Relaxed structures: Fm-3m TiN(100) on Fm-3m CsF(100)

2 cells of TiN(100) on 1 of CsF(100), with [010] along [011]; the film is strained by −0.6% and −0.6% in the plane and +0.4% along its normal. The learned potential PET-MAD placed the film on the substrate, for up to three pairs of terminations. DFT then relaxed up to 6 Å on each side of the interface, with the rest of the substrate held and the rest of the film rigid, and the same atoms of each slab alone.

The interface (7 Cs, 7 F, 12 N and 12 Ti atoms), relaxed in r2SCAN+rVV10:
38
Lattice="4.2077 0 0 0 4.2077 0 0 0 44.8" pbc="T T F"
Cs 4.205 0.002 6.701
F 2.099 2.104 6.812
F 4.207 0.008 9.645
Cs 2.111 2.112 9.715
Cs 0 0 12.704
F 2.104 2.104 12.704
F 0 0 15.679
Cs 2.104 2.104 15.679
Cs 0 0 18.654
F 2.104 2.104 18.654
F 4.18 4.196 21.603
Cs 2.077 2.091 21.678
Cs 4.161 4.186 24.611
F 2.049 2.075 25.061
Ti 2.045 2.071 27.436
N 4.149 2.07 27.379
N 2.044 4.175 27.379
Ti 4.148 4.174 27.619
N 2.045 2.07 29.497
Ti 4.149 2.069 29.573
Ti 2.043 4.174 29.572
N 4.148 4.173 29.562
Ti 2.044 2.068 31.631
Ti 4.149 4.173 31.647
N 4.148 2.069 31.692
N 2.045 4.172 31.692
N 2.046 2.067 33.766
Ti 4.148 2.068 33.796
Ti 2.044 4.172 33.796
N 4.15 4.171 33.766
Ti 2.044 2.066 35.88
N 4.15 2.066 35.901
N 2.046 4.169 35.901
Ti 4.148 4.17 35.88
Ti 4.15 2.065 37.887
Ti 2.046 4.169 37.887
N 2.047 2.068 38.076
N 4.151 4.171 38.076

The slab of Fm-3m CsF(100) alone (7 Cs and 7 F atoms), relaxed in r2SCAN+rVV10:
14
Lattice="4.2077 0 0 0 4.2077 0 0 0 32" pbc="T T F"
Cs 4.205 0.002 7.013
F 2.099 2.104 7.124
F 4.207 0.008 9.957
Cs 2.111 2.112 10.027
Cs 0 0 13.016
F 2.104 2.104 13.016
F 0 0 15.991
Cs 2.104 2.104 15.991
Cs 0 0 18.967
F 2.104 2.104 18.967
Cs 2.131 2.09 21.97
F 0.026 4.206 22.034
F 2.136 2.086 24.877
Cs 0.033 4.184 24.987

The strained slab of Fm-3m TiN(100) alone (12 N and 12 Ti atoms), relaxed in r2SCAN+rVV10:
24
Lattice="4.2077 0 0 0 4.2077 0 0 0 24" pbc="T T F"
N 4.141 2.073 6.659
N 2.037 4.177 6.659
Ti 2.037 2.073 6.827
Ti 4.141 4.177 6.827
N 2.037 2.073 8.803
N 4.141 4.177 8.803
Ti 4.141 2.073 8.867
Ti 2.037 4.177 8.867
Ti 2.037 2.073 10.919
Ti 4.141 4.177 10.919
N 4.141 2.073 10.975
N 2.037 4.177 10.975
N 2.038 2.073 13.047
N 4.142 4.177 13.047
Ti 4.14 2.074 13.078
Ti 2.036 4.177 13.078
Ti 2.036 2.071 15.162
N 4.141 2.071 15.182
N 2.038 4.175 15.182
Ti 4.14 4.175 15.162
Ti 4.142 2.071 17.169
Ti 2.038 4.175 17.169
N 2.039 2.073 17.358
N 4.143 4.177 17.358
